Relaxed structures from a DFT study of As on Ge's site next to P on Ge's site in Ge (Fd-3m)

They can include metastable forms and reference structures, such as a clean host or a free molecule. Learned potentials proposed many of the starting structures, and made any amorphous part.

A periodic cell (AsGe254P, charge +2), relaxed in HSE06:
256
Lattice="-11.372 11.372 11.372 11.372 -11.372 11.372 11.372 11.372 -11.372" pbc="T T T"
Ge 12.794 9.947 -9.947
Ge 9.946 12.795 -9.947
Ge 8.536 8.537 -8.529
Ge 7.112 7.112 -7.109
Ge 9.961 9.961 -7.104
Ge 14.211 5.685 -5.682
Ge 11.372 8.527 -5.688
Ge 8.526 11.372 -5.688
Ge 5.684 14.211 -5.682
Ge 12.787 4.263 -4.258
Ge 9.949 7.105 -4.266
Ge 15.635 7.104 -4.264
Ge 7.105 9.949 -4.266
Ge 12.787 9.942 -4.258
Ge 4.263 12.788 -4.258
Ge 9.942 12.787 -4.258
Ge 7.103 15.635 -4.264
Ge 5.685 5.686 -2.857
Ge 14.213 2.845 -2.841
Ge 11.364 5.689 -2.835
Ge 8.533 8.534 -2.849
Ge 5.689 11.364 -2.835
Ge 2.845 14.214 -2.841
Ge 1.422 1.422 -1.423
Ge 18.481 1.421 -1.421
Ge 4.262 4.263 -1.444
Ge 9.941 4.254 -1.412
Ge 15.637 4.264 -1.422
Ge 7.106 7.106 -1.438
Ge 12.795 7.105 -1.42
Ge 4.254 9.941 -1.412
Ge 9.949 9.95 -1.421
Ge 7.105 12.795 -1.42
Ge 4.264 15.637 -1.422
Ge 1.421 18.481 -1.421
Ge 2.833 0.005 0.007
Ge 19.9 -0.001 0
Ge 0.004 2.833 0.007
Ge 5.665 2.832 -0.022
Ge 11.377 2.843 0.001
Ge 17.056 2.841 -0.001
Ge 2.831 5.666 -0.022
Ge 8.525 5.714 0.003
Ge 14.218 5.687 -0.001
Ge 5.714 8.526 0.003
Ge 11.378 8.534 -0.005
Ge 2.843 11.378 0.001
Ge 8.533 11.378 -0.005
Ge 5.686 14.219 -0.001
Ge 2.841 17.056 -0.001
Ge -0.001 19.9 0
Ge 18.481 -1.419 1.425
Ge 4.285 1.414 1.429
Ge 9.956 1.416 1.411
Ge 15.637 1.417 1.418
Ge 7.129 4.211 1.399
Ge 1.414 4.285 1.429
Ge 12.801 4.262 1.42
Ge 18.475 4.265 1.42
Ge 4.21 7.13 1.399
Ge 9.967 7.106 1.423
Ge 1.415 9.957 1.411
Ge 7.106 9.967 1.423
Ge 4.261 12.801 1.42
Ge 1.416 15.638 1.418
Ge -1.42 18.481 1.425
Ge 4.264 18.475 1.42
Ge 14.213 -2.841 2.845
Ge 0.013 0.014 2.836
Ge 5.688 -0.023 2.841
Ge 11.373 0 2.846
Ge 17.056 -0.001 2.843
Ge 14.219 2.84 2.842
Ge 19.893 2.842 2.842
Ge 2.855 2.855 2.844
Ge -0.024 5.688 2.841
Ge 11.386 5.686 2.843
Ge 8.525 8.526 2.815
Ge -0.001 11.373 2.846
Ge 5.685 11.386 2.843
Ge 11.364 11.364 2.84
Ge -2.842 14.213 2.845
Ge 2.839 14.219 2.842
Ge -0.001 17.057 2.843
Ge 2.841 19.893 2.842
Ge 8.55 2.832 2.864
As 5.657 5.657 2.872
Ge 2.831 8.551 2.864
Ge 7.099 1.414 4.244
Ge 1.414 7.1 4.244
Ge 12.788 -4.261 4.263
Ge 4.263 -1.435 4.266
Ge 9.942 -1.416 4.261
Ge 15.636 -1.421 4.264
Ge 1.429 1.43 4.296
Ge 12.798 1.419 4.263
Ge 18.475 1.421 4.266
Ge -1.435 4.263 4.266
P 4.262 4.263 4.266
Ge 9.972 4.263 4.266
Ge 15.637 4.263 4.266
Ge 7.129 7.13 4.318
Ge 12.801 7.109 4.267
Ge -1.417 9.943 4.261
Ge 9.941 9.941 4.275
Ge 4.262 9.973 4.266
Ge -4.261 12.789 4.263
Ge 1.419 12.799 4.263
Ge 7.109 12.802 4.267
Ge -1.422 15.636 4.264
Ge 4.263 15.638 4.266
Ge 1.42 18.476 4.266
Ge 8.53 -5.688 5.688
Ge 5.687 -2.851 5.687
Ge 11.366 -2.839 5.687
Ge 17.058 -2.842 5.682
Ge 2.841 -0.018 5.688
Ge 8.522 0.005 5.696
Ge 14.217 -0.002 5.687
Ge -0.018 2.842 5.688
Ge 11.383 2.837 5.692
Ge 5.685 2.855 5.674
Ge -2.851 5.687 5.687
Ge 2.855 5.685 5.674
Ge 8.55 5.665 5.697
Ge 14.219 5.687 5.689
Ge -5.688 8.531 5.688
Ge 0.004 8.522 5.696
Ge 11.377 8.528 5.686
Ge 5.665 8.551 5.697
Ge -2.839 11.367 5.687
Ge 2.837 11.383 5.692
Ge 8.528 11.378 5.686
Ge -0.002 14.217 5.687
Ge 5.686 14.219 5.689
Ge -2.843 17.059 5.682
Ge 7.111 -7.106 7.112
Ge 9.949 -4.263 7.108
Ge 15.633 -4.263 7.1
Ge 7.104 -1.425 7.106
Ge 12.79 -1.419 7.105
Ge 4.233 1.43 7.099
Ge 9.952 1.422 7.107
Ge 1.429 4.233 7.099
Ge 7.099 4.285 7.115
Ge 12.798 4.266 7.11
Ge -7.107 7.111 7.112
Ge -1.426 7.104 7.106
Ge 4.285 7.1 7.115
Ge 9.956 7.118 7.113
Ge -4.263 9.95 7.108
Ge 1.422 9.952 7.107
Ge 7.118 9.957 7.113
Ge -1.419 12.791 7.105
Ge 4.265 12.799 7.11
Ge -4.263 15.634 7.1
Ge 8.533 -8.53 8.534
Ge 5.686 -5.687 8.53
Ge 11.371 -5.689 8.528
Ge 2.844 -2.845 8.529
Ge 8.528 -2.844 8.53
Ge 14.215 -2.844 8.523
Ge -0.001 -0.001 8.53
Ge 5.693 0.014 8.515
Ge 11.372 -0.001 8.53
Ge -2.846 2.845 8.529
Ge 2.841 2.842 8.547
Ge 8.522 2.833 8.524
Ge -5.688 5.686 8.53
Ge 0.013 5.693 8.515
Ge 11.373 5.683 8.529
Ge -8.53 8.533 8.534
Ge -2.844 8.529 8.53
Ge 2.833 8.522 8.524
Ge 8.53 8.53 8.535
Ge -5.69 11.372 8.528
Ge -0.002 11.372 8.53
Ge 5.682 11.373 8.529
Ge 11.37 11.371 8.529
Ge -2.844 14.215 8.523
Ge 5.688 5.688 8.552
Ge 7.104 -4.263 9.948
Ge 12.787 -4.254 9.944
Ge 4.26 -1.411 9.94
Ge 9.946 -1.419 9.948
Ge 12.79 1.424 9.948
Ge -1.411 4.261 9.94
Ge 9.942 4.268 9.945
Ge -4.263 7.105 9.948
Ge -1.419 9.947 9.948
Ge 4.267 9.943 9.945
Ge -4.254 12.788 9.944
Ge 1.423 12.791 9.948
Ge 9.956 -7.104 9.958
Ge 1.415 1.415 9.959
Ge 7.104 1.423 9.954
Ge 4.263 4.263 9.964
Ge 1.422 7.104 9.954
Ge 7.113 7.114 9.963
Ge -7.105 9.956 9.958
Ge 9.953 9.953 9.954
Ge 8.523 -5.687 11.37
Ge 5.686 -2.835 11.364
Ge 11.366 -2.842 11.371
Ge 2.844 0 11.374
Ge 8.528 -0.001 11.373
Ge 0 2.845 11.374
Ge 5.687 2.842 11.38
Ge 11.366 2.842 11.368
Ge -2.836 5.686 11.364
Ge 2.841 5.687 11.38
Ge 8.53 5.685 11.378
Ge -5.687 8.523 11.37
Ge -0.001 8.529 11.373
Ge 5.685 8.531 11.378
Ge -2.842 11.366 11.371
Ge 2.842 11.367 11.368
Ge 4.265 -4.26 12.789
Ge 9.938 -4.258 12.787
Ge 1.423 -1.423 12.796
Ge 7.104 -1.419 12.792
Ge -1.423 1.423 12.796
Ge 4.263 1.421 12.798
Ge 9.949 1.421 12.792
Ge -4.26 4.266 12.789
Ge 1.42 4.263 12.798
Ge 7.108 4.265 12.798
Ge -1.42 7.105 12.792
Ge 4.264 7.109 12.798
Ge -4.259 9.938 12.787
Ge 1.421 9.95 12.792
Ge 5.684 -5.684 14.213
Ge 2.846 -2.842 14.214
Ge 8.523 -2.841 14.216
Ge 5.686 0 14.216
Ge -2.843 2.847 14.214
Ge 2.839 2.839 14.216
Ge -5.685 5.684 14.213
Ge -0.001 5.686 14.216
Ge 5.687 5.688 14.217
Ge -2.842 8.523 14.216
Ge 7.103 -4.263 15.636
Ge 4.265 -1.421 15.637
Ge 1.415 1.416 15.638
Ge -1.422 4.265 15.637
Ge 4.263 4.263 15.635
Ge -4.264 7.103 15.636
Ge 2.841 -0.002 17.056
Ge -0.002 2.842 17.056
Ge 5.686 2.84 17.054
Ge 2.84 5.687 17.054
Ge 1.423 -1.419 18.482
Ge -1.419 1.424 18.482
Ge 4.265 1.419 18.474
Ge 1.419 4.266 18.474
Ge 2.837 2.837 19.89

A periodic cell (AsGe254P, charge +1, net moment 1 μB), relaxed in HSE06:
256
Lattice="-11.372 11.372 11.372 11.372 -11.372 11.372 11.372 11.372 -11.372" pbc="T T T"
Ge 9.974 12.748 -9.905
Ge 8.529 8.528 -8.528
Ge 7.104 7.107 -7.105
Ge 9.946 9.938 -7.095
Ge 8.528 5.686 -5.686
Ge 5.683 8.528 -5.685
Ge 11.373 8.521 -5.677
Ge 8.529 11.371 -5.685
Ge 5.692 14.215 -5.692
Ge 7.108 4.263 -4.265
Ge 12.789 4.262 -4.264
Ge 4.261 7.104 -4.261
Ge 9.948 7.103 -4.259
Ge 15.618 7.117 -4.274
Ge 7.104 9.949 -4.264
Ge 12.788 9.949 -4.258
Ge 4.267 12.792 -4.269
Ge 9.947 12.792 -4.26
Ge 7.107 15.635 -4.263
Ge 17.031 5.697 -2.853
Ge 2.838 2.849 -2.825
Ge 5.69 5.687 -2.844
Ge 11.37 5.683 -2.84
Ge 8.528 8.529 -2.843
Ge 14.207 8.531 -2.838
Ge 5.677 11.363 -2.843
Ge 11.369 11.373 -2.839
Ge 2.846 14.215 -2.847
Ge 8.525 14.213 -2.84
Ge 18.498 1.452 -1.407
Ge 4.275 4.262 -1.419
Ge 9.949 4.263 -1.42
Ge 15.627 4.267 -1.424
Ge 7.108 7.108 -1.42
Ge 12.789 7.107 -1.419
Ge 4.25 9.937 -1.42
Ge 9.948 9.95 -1.42
Ge 1.423 12.796 -1.422
Ge 7.101 12.787 -1.422
Ge 4.265 15.635 -1.423
Ge 1.423 18.475 -1.424
Ge 2.874 -0.032 0.035
Ge 8.532 0.001 -0.002
Ge 14.213 -0.001 -0.001
Ge 19.918 0.005 -0.006
As 0.022 2.82 0.023
Ge 5.695 2.841 0.002
Ge 11.371 2.843 0
Ge 17.043 2.844 -0.001
Ge 2.838 5.668 -0.006
Ge 8.531 5.69 0.003
Ge 14.21 5.687 0.003
Ge -0.001 8.543 -0.001
Ge 5.679 8.522 0
Ge 11.37 8.53 0.002
Ge 2.843 11.373 -0.001
Ge 8.524 11.369 0
Ge -0.001 14.215 0
Ge 5.685 14.213 -0.002
Ge 2.842 17.054 -0.002
Ge 0.001 19.891 0.002
Ge 12.793 -1.423 1.422
Ge 18.486 -1.413 1.424
Ge 4.289 1.413 1.43
Ge 9.951 1.423 1.42
Ge 15.63 1.419 1.424
Ge 7.111 4.268 1.423
Ge 12.791 4.265 1.424
Ge 4.255 7.101 1.424
Ge 9.95 7.114 1.428
Ge 7.103 9.947 1.423
Ge 1.424 9.957 1.424
Ge -1.423 12.796 1.424
Ge 4.265 12.794 1.422
Ge 9.949 12.791 1.419
Ge 1.419 15.636 1.42
Ge -1.425 18.475 1.423
Ge 4.266 18.474 1.417
Ge 1.429 21.298 1.43
Ge 1.467 4.24 1.467
Ge 14.216 -2.843 2.844
Ge 11.373 0.003 2.84
Ge 17.057 0.001 2.842
Ge -2.826 2.849 2.838
Ge 8.532 2.846 2.843
Ge 14.213 2.844 2.844
Ge -0.007 5.668 2.838
Ge 5.687 5.686 2.844
Ge 11.371 5.69 2.847
Ge 2.841 8.53 2.842
Ge -0.002 11.373 2.844
Ge 5.686 11.371 2.844
Ge 11.37 11.372 2.842
Ge -2.848 14.215 2.847
Ge 2.839 14.213 2.84
Ge 8.527 14.213 2.839
Ge -0.003 17.054 2.843
Ge 5.683 17.054 2.836
Ge 0.034 -0.032 2.875
Ge 5.701 -0.008 2.852
Ge 2.874 2.808 2.875
Ge 8.528 8.538 2.852
Ge 2.851 19.885 2.852
Ge 12.791 -4.265 4.265
Ge 4.264 -1.422 4.265
Ge 9.948 -1.415 4.258
Ge 15.636 -1.422 4.265
Ge 1.429 1.413 4.29
Ge 7.113 1.426 4.266
Ge 12.793 1.421 4.266
Ge 18.486 1.419 4.256
Ge -1.42 4.263 4.276
Ge 4.277 4.268 4.278
Ge 9.952 4.266 4.265
Ge 15.649 4.263 4.251
Ge -4.261 7.104 4.262
Ge 1.424 7.101 4.256
Ge 7.108 7.11 4.267
Ge 12.794 7.112 4.268
Ge -1.421 9.937 4.251
Ge 4.265 9.951 4.265
Ge 9.951 9.964 4.278
Ge -4.269 12.792 4.268
Ge 1.421 12.794 4.266
Ge 7.108 12.796 4.265
Ge -1.424 15.635 4.265
Ge 4.257 15.638 4.258
Ge 1.416 18.474 4.266
Ge 14.196 -5.685 5.706
Ge 5.684 -2.841 5.685
Ge 11.374 -2.833 5.676
Ge 2.851 -0.008 5.702
Ge 8.533 0.007 5.684
Ge 14.216 -0.001 5.686
Ge 0.001 2.841 5.696
Ge 5.694 2.842 5.695
Ge 11.373 2.845 5.685
Ge -2.844 5.687 5.691
Ge 2.843 5.686 5.687
Ge 8.529 5.686 5.686
Ge 14.223 5.686 5.678
Ge -5.685 8.528 5.683
Ge -0.001 8.522 5.68
Ge 5.687 8.532 5.687
Ge 11.371 8.536 5.693
Ge -2.844 11.363 5.678
Ge 2.843 11.371 5.686
Ge 8.527 11.391 5.706
Ge -5.693 14.216 5.693
Ge -0.002 14.213 5.685
Ge 5.675 14.213 5.676
Ge 2.836 17.054 5.684
Ge 7.077 -7.07 7.078
Ge 12.762 -7.122 7.127
Ge 9.912 -4.235 7.078
Ge 7.097 -1.404 7.098
Ge 12.791 -1.422 7.109
Ge 4.265 1.427 7.114
Ge 9.952 1.425 7.108
Ge 1.423 4.268 7.112
Ge 7.112 4.266 7.113
Ge 12.8 4.265 7.102
Ge -7.106 7.107 7.105
Ge -1.42 7.108 7.109
Ge 4.266 7.111 7.108
Ge 9.952 7.107 7.107
Ge -4.264 9.949 7.105
Ge 1.422 9.947 7.103
Ge 7.111 9.953 7.111
Ge -7.117 12.791 7.115
Ge -1.422 12.787 7.102
Ge 4.264 12.796 7.108
Ge 8.507 -8.463 8.508
Ge 11.305 -5.664 8.508
Ge 14.196 -2.863 8.528
Ge 8.518 -2.817 8.519
Ge 5.683 0.007 8.534
Ge 11.374 0.004 8.528
Ge 2.842 2.846 8.533
Ge 8.531 2.844 8.532
Ge -5.687 5.686 8.529
Ge 0.002 5.69 8.532
Ge 5.685 5.686 8.529
Ge 11.374 5.684 8.526
Ge -8.529 8.528 8.529
Ge -2.843 8.529 8.529
Ge 2.851 8.538 8.529
Ge 8.528 8.524 8.528
Ge -5.685 11.371 8.53
Ge -0.001 11.369 8.525
Ge 5.705 11.391 8.528
Ge -2.841 14.213 8.526
Ge 2.838 14.213 8.528
P 9.835 -6.992 9.836
Ge 7.077 -4.235 9.913
Ge 4.257 -1.415 9.949
Ge 9.947 -1.412 9.948
Ge -1.42 4.263 9.95
Ge -4.26 7.102 9.949
Ge -7.095 9.938 9.947
Ge -1.42 9.95 9.949
Ge -4.261 12.792 9.948
Ge 1.419 12.791 9.95
Ge 12.762 -4.283 9.965
Ge 1.419 1.423 9.951
Ge 7.108 1.425 9.953
Ge 4.265 4.267 9.952
Ge 9.952 4.265 9.952
Ge 1.428 7.114 9.95
Ge 7.107 7.107 9.952
Ge 9.952 9.939 9.953
Ge 4.277 9.964 9.952
Ge -9.905 12.748 9.975
Ge 8.507 -5.665 11.305
Ge 5.675 -2.833 11.375
Ge 2.839 0.004 11.374
Ge 8.527 0.004 11.375
Ge -0.001 2.843 11.372
Ge 5.685 2.845 11.374
Ge -2.84 5.683 11.371
Ge 2.846 5.69 11.372
Ge 8.525 5.684 11.375
Ge -5.678 8.52 11.373
Ge 0.001 8.53 11.37
Ge 5.692 8.536 11.372
Ge 7.126 -7.122 12.763
Ge 4.264 -4.265 12.791
Ge 9.964 -4.283 12.763
Ge 1.421 -1.423 12.794
Ge 7.108 -1.422 12.791
Ge 4.265 1.421 12.794
Ge -4.264 4.262 12.79
Ge 1.423 4.265 12.791
Ge 7.101 4.265 12.8
Ge -1.42 7.107 12.79
Ge 4.267 7.112 12.795
Ge -4.259 9.949 12.789
Ge 5.705 -5.685 14.196
Ge 8.527 -2.863 14.196
Ge 2.843 -2.843 14.216
Ge 5.686 -0.001 14.216
Ge 2.843 2.844 14.214
Ge 0.002 5.687 14.211
Ge 5.677 5.686 14.224
Ge -2.839 8.531 14.208
Ge 4.265 -1.422 15.637
Ge 1.424 1.419 15.631
Ge -1.425 4.267 15.627
Ge 4.25 4.264 15.65
Ge -4.275 7.117 15.619
Ge -0.001 2.844 17.044
Ge -2.854 5.697 17.032
Ge 2.841 0.001 17.058
Ge 1.424 -1.413 18.487
Ge -1.408 1.453 18.499
Ge -0.006 0.005 19.919

A periodic cell (AsGe254P), relaxed in HSE06:
256
Lattice="-11.372 11.372 11.372 11.372 -11.372 11.372 11.372 11.372 -11.372" pbc="T T T"
Ge 8.529 8.528 -8.527
Ge 7.105 7.107 -7.105
Ge 12.791 7.102 -7.103
Ge 9.95 9.945 -7.102
Ge 7.123 12.791 -7.121
Ge 8.527 5.685 -5.684
Ge 11.371 8.526 -5.683
Ge 8.529 11.37 -5.685
Ge 5.697 14.218 -5.699
Ge 7.105 4.263 -4.263
Ge 12.793 4.262 -4.264
Ge 4.26 7.103 -4.26
Ge 9.949 7.106 -4.263
Ge 15.634 7.105 -4.262
Ge 7.105 9.948 -4.264
Ge 12.791 9.946 -4.259
Ge 4.273 12.797 -4.273
Ge 9.949 12.792 -4.263
Ge 2.827 2.828 -2.804
Ge 5.685 5.684 -2.841
Ge 11.373 5.687 -2.844
Ge 8.527 8.527 -2.842
Ge 14.211 8.529 -2.84
Ge 5.679 11.365 -2.845
Ge 11.37 11.372 -2.841
Ge 2.847 14.214 -2.848
Ge 8.526 14.212 -2.842
Ge 18.504 1.436 -1.395
Ge 4.267 4.261 -1.418
Ge 9.949 4.268 -1.425
Ge 15.636 4.272 -1.429
Ge 1.406 7.082 -1.395
Ge 7.105 7.105 -1.42
Ge 12.793 7.107 -1.419
Ge 4.249 9.939 -1.426
Ge 9.948 9.949 -1.42
Ge 7.103 12.788 -1.422
Ge 4.265 15.635 -1.423
Ge 1.423 18.478 -1.422
Ge 1.425 1.417 -1.335
Ge 2.864 -0.022 0.03
Ge 8.531 0 -0.002
Ge 14.216 0.001 -0.002
Ge 19.939 0.015 0.015
Ge 5.69 2.839 0.004
Ge 17.05 2.845 -0.002
Ge 11.373 2.85 -0.007
Ge 2.827 5.647 0.015
Ge 8.529 5.688 0.003
Ge 14.216 5.687 0.002
Ge 5.672 8.517 -0.003
Ge 11.371 8.529 0.002
Ge 2.842 11.371 -0.002
Ge 8.524 11.368 0.001
Ge 5.685 14.213 -0.001
Ge 2.843 17.056 -0.002
Ge 0.003 19.897 0.004
Ge 12.795 -1.421 1.42
Ge 18.495 -1.408 1.424
Ge -1.335 1.417 1.426
Ge 4.286 1.408 1.435
Ge 9.951 1.433 1.41
Ge 15.636 1.421 1.422
Ge 1.426 4.178 1.426
Ge 7.109 4.265 1.423
Ge 12.793 4.268 1.423
Ge -1.396 7.082 1.407
Ge 4.251 7.092 1.424
Ge 9.95 7.112 1.427
Ge 7.098 9.942 1.418
Ge 1.421 9.951 1.422
Ge 4.264 12.791 1.42
Ge 9.947 12.792 1.422
Ge 1.409 15.636 1.41
Ge 7.108 15.634 1.421
Ge -1.423 18.478 1.423
Ge 1.434 21.301 1.435
Ge 11.374 0.018 2.825
Ge 17.061 0.002 2.841
Ge -2.805 2.828 2.828
Ge 8.531 2.845 2.843
Ge 14.216 2.845 2.842
Ge 0.015 5.647 2.828
Ge 5.687 5.685 2.845
Ge 11.372 5.691 2.848
Ge 2.841 8.526 2.842
Ge 8.527 8.535 2.85
Ge 14.213 8.528 2.848
Ge -0.002 11.371 2.842
Ge 5.687 11.367 2.841
Ge -2.848 14.214 2.848
Ge 2.825 14.212 2.825
Ge 8.527 14.213 2.845
Ge -0.002 17.056 2.843
Ge 5.686 17.055 2.84
Ge 0.029 -0.022 2.865
Ge 5.701 -0.01 2.853
Ge 2.864 2.813 2.865
Ge 2.852 19.886 2.853
Ge 9.948 -1.394 4.237
Ge 15.647 4.269 4.25
Ge -1.426 9.939 4.25
Ge 4.237 15.639 4.237
Ge 12.791 -4.257 4.264
Ge 4.27 -1.427 4.27
Ge 15.638 -1.421 4.264
Ge 1.434 1.408 4.286
Ge 7.112 1.424 4.269
Ge 12.795 1.422 4.264
Ge -1.418 4.26 4.267
Ge 4.269 4.265 4.27
Ge 9.952 4.266 4.266
Ge -4.261 7.103 4.26
Ge 1.423 7.092 4.251
Ge 7.107 7.109 4.267
Ge 12.79 7.116 4.273
Ge 4.263 9.948 4.264
Ge 9.946 9.965 4.276
Ge -4.274 12.797 4.273
Ge 1.42 12.792 4.264
Ge 7.1 12.795 4.264
Ge -1.424 15.635 4.266
Ge 11.37 -2.803 5.646
Ge 5.645 14.217 5.646
Ge 8.525 -5.682 5.692
Ge 14.193 -5.686 5.706
Ge 5.689 -2.847 5.69
Ge 17.054 -2.845 5.688
Ge 2.852 -0.01 5.701
Ge 8.531 0.003 5.686
Ge 14.22 0.002 5.687
Ge 0.003 2.839 5.69
Ge 5.688 2.844 5.689
Ge 11.373 2.844 5.686
Ge -2.841 5.683 5.686
Ge 2.845 5.685 5.687
Ge 8.53 5.687 5.688
Ge 14.221 5.688 5.68
Ge -0.003 8.517 5.673
Ge 5.687 8.533 5.688
Ge 11.369 8.542 5.698
Ge -2.845 11.365 5.68
Ge 2.841 11.367 5.687
Ge 8.528 11.393 5.706
Ge -5.7 14.218 5.698
Ge -0.001 14.213 5.686
Ge 2.84 17.055 5.686
Ge 12.778 -7.134 7.133
Ge 9.961 -4.221 7.064
Ge 7.109 -1.419 7.11
Ge 12.791 -1.421 7.1
Ge 4.268 1.424 7.113
Ge 9.953 1.422 7.108
Ge -4.263 4.263 7.106
Ge 1.423 4.265 7.109
Ge 7.109 4.265 7.109
Ge 12.798 4.265 7.103
Ge -7.105 7.107 7.106
Ge -1.421 7.105 7.106
Ge 4.267 7.109 7.108
Ge 9.951 7.109 7.11
Ge -4.265 9.948 7.106
Ge 1.418 9.942 7.099
Ge 7.111 9.955 7.112
Ge -7.121 12.791 7.123
Ge -1.422 12.788 7.103
Ge 4.263 12.795 7.1
Ge 7.064 15.626 7.064
Ge 5.692 -5.682 8.525
Ge 11.346 -5.654 8.497
Ge 14.193 -2.863 8.529
Ge 8.525 -2.849 8.525
Ge 5.686 0.003 8.532
Ge 11.374 -0.002 8.528
Ge 2.843 2.845 8.531
Ge 8.528 2.842 8.528
Ge -5.685 5.685 8.528
Ge 0.002 5.688 8.53
Ge 5.687 5.687 8.53
Ge 11.374 5.685 8.527
Ge -8.527 8.528 8.53
Ge -2.842 8.527 8.528
Ge 2.849 8.535 8.527
Ge 8.531 8.529 8.531
Ge -5.686 11.37 8.53
Ge 0 11.368 8.524
Ge 5.706 11.393 8.529
Ge -2.843 14.212 8.527
Ge 2.844 14.213 8.528
Ge 8.497 14.241 8.497
P 9.293 -6.451 9.294
Ge 4.236 -1.394 9.949
Ge 9.943 -1.421 9.943
Ge 12.794 1.421 9.947
Ge -1.426 4.268 9.95
Ge 9.946 4.265 9.947
Ge -4.264 7.106 9.95
Ge -1.42 9.949 9.949
Ge 4.275 9.965 9.946
Ge -4.263 12.792 9.95
Ge 1.421 12.792 9.947
Ge 7.064 -4.222 9.962
Ge 1.409 1.433 9.951
Ge 7.108 1.422 9.953
Ge 4.265 4.266 9.952
Ge 1.426 7.112 9.95
Ge 7.109 7.109 9.952
Ge -7.103 9.945 9.95
Ge 9.954 9.948 9.954
As 11.288 -8.445 11.289
Ge 8.497 -5.654 11.346
Ge 5.645 -2.803 11.37
Ge 11.37 -2.835 11.37
Ge 2.825 0.018 11.375
Ge 8.527 -0.002 11.374
Ge 5.685 2.844 11.374
Ge 11.364 2.841 11.365
Ge -0.008 2.85 11.374
Ge -2.844 5.687 11.373
Ge 2.847 5.691 11.373
Ge 8.527 5.685 11.375
Ge -5.684 8.526 11.371
Ge 0.001 8.529 11.371
Ge 5.697 8.542 11.369
Ge 7.132 -7.134 12.779
Ge 4.263 -4.257 12.792
Ge 1.42 -1.421 12.796
Ge 7.1 -1.421 12.792
Ge 4.264 1.423 12.796
Ge 9.947 1.421 12.795
Ge 1.422 4.268 12.794
Ge 7.103 4.265 12.799
Ge -7.104 7.102 12.791
Ge -1.419 7.107 12.793
Ge 4.273 7.116 12.79
Ge -4.26 9.946 12.791
Ge 5.706 -5.686 14.194
Ge 8.528 -2.863 14.194
Ge -0.002 0.001 14.216
Ge 5.687 0.002 14.22
Ge 2.842 2.845 14.216
Ge 0.002 5.687 14.217
Ge 5.679 5.688 14.222
Ge -2.841 8.529 14.212
Ge 2.848 8.528 14.213
Ge 4.263 -1.421 15.639
Ge 1.421 1.421 15.636
Ge -1.429 4.272 15.636
Ge 4.249 4.269 15.648
Ge -4.263 7.105 15.634
Ge 5.687 -2.845 17.054
Ge 2.841 0.002 17.061
Ge -0.002 2.845 17.05
Ge 1.423 -1.408 18.495
Ge -1.396 1.436 18.505
Ge 0.015 0.016 19.94
